Relaxed structures: Ti2P4Se

In Ti2P4Se, every Se atom was replaced by S or Te. Each began in the structure of Ti2P4Se, and the atoms and the lattice relaxed within its symmetry.

Ti2P4Se (P-6m2), unstable to distortion according to a learned potential, relaxed in PBE (VASP):
{"group": "P-6m2", "cell": {"a": 4.263, "c": 10.199}, "sites": [["P", "1d", "1/3", "2/3", 0.5], ["P", "1e", "2/3", "1/3", 0], ["P", "2h", "1/3", "2/3", 0.2593], ["Se", "1f", "2/3", "1/3", 0.5], ["Ti", "2i", "2/3", "1/3", 0.2221]]}

Ti2P4Se (P-6m2), unstable to distortion according to a learned potential, relaxed in LDA (CP2K):
{"group": "P-6m2", "cell": {"a": 4.188, "c": 9.975}, "sites": [["P", "1d", "1/3", "2/3", 0.5], ["P", "1e", "2/3", "1/3", 0], ["P", "2h", "1/3", "2/3", 0.2579], ["Se", "1f", "2/3", "1/3", 0.5], ["Ti", "2i", "2/3", "1/3", 0.2241]]}

Ti2P4S (P-6m2), unstable to distortion according to a learned potential, relaxed in PBE (VASP):
{"group": "P-6m2", "cell": {"a": 4.209, "c": 9.99}, "sites": [["P", "1d", "1/3", "2/3", 0.5], ["P", "1e", "2/3", "1/3", 0], ["P", "2h", "1/3", "2/3", 0.2584], ["S", "1f", "2/3", "1/3", 0.5], ["Ti", "2i", "2/3", "1/3", 0.227]]}

Ti2P4S (P-6m2), unstable to distortion according to a learned potential, relaxed in LDA (CP2K):
{"group": "P-6m2", "cell": {"a": 4.134, "c": 9.741}, "sites": [["P", "1d", "1/3", "2/3", 0.5], ["P", "1e", "2/3", "1/3", 0], ["P", "2h", "1/3", "2/3", 0.256], ["S", "1f", "2/3", "1/3", 0.5], ["Ti", "2i", "2/3", "1/3", 0.23]]}

Ti2P4Te (P-6m2), unstable to distortion according to a learned potential, relaxed in PBE (VASP):
{"group": "P-6m2", "cell": {"a": 4.376, "c": 10.437}, "sites": [["P", "1d", "1/3", "2/3", 0.5], ["P", "1e", "2/3", "1/3", 0], ["P", "2h", "1/3", "2/3", 0.2584], ["Te", "1f", "2/3", "1/3", 0.5], ["Ti", "2i", "2/3", "1/3", 0.2172]]}

Ti2P4Te (P-6m2), unstable to distortion according to a learned potential, relaxed in LDA (CP2K):
{"group": "P-6m2", "cell": {"a": 4.307, "c": 10.221}, "sites": [["P", "1d", "1/3", "2/3", 0.5], ["P", "1e", "2/3", "1/3", 0], ["P", "2h", "1/3", "2/3", 0.2573], ["Te", "1f", "2/3", "1/3", 0.5], ["Ti", "2i", "2/3", "1/3", 0.2187]]}

Ti2P4Te (P-6m2), held on the lattice of Ti2P4Se, relaxed in PBE (VASP):
{"group": "P-6m2", "cell": {"a": 4.263, "c": 10.199}, "sites": [["P", "1d", "1/3", "2/3", 0.5], ["P", "1e", "2/3", "1/3", 0], ["P", "2h", "1/3", "2/3", 0.2587], ["Te", "1f", "2/3", "1/3", 0.5], ["Ti", "2i", "2/3", "1/3", 0.219]]}

Ti2P4Te (P-6m2), held on the lattice of Ti2P4Se, relaxed in LDA (CP2K):
{"group": "P-6m2", "cell": {"a": 4.188, "c": 9.975}, "sites": [["P", "1d", "1/3", "2/3", 0.5], ["P", "1e", "2/3", "1/3", 0], ["P", "2h", "1/3", "2/3", 0.257], ["Te", "1f", "2/3", "1/3", 0.5], ["Ti", "2i", "2/3", "1/3", 0.2204]]}
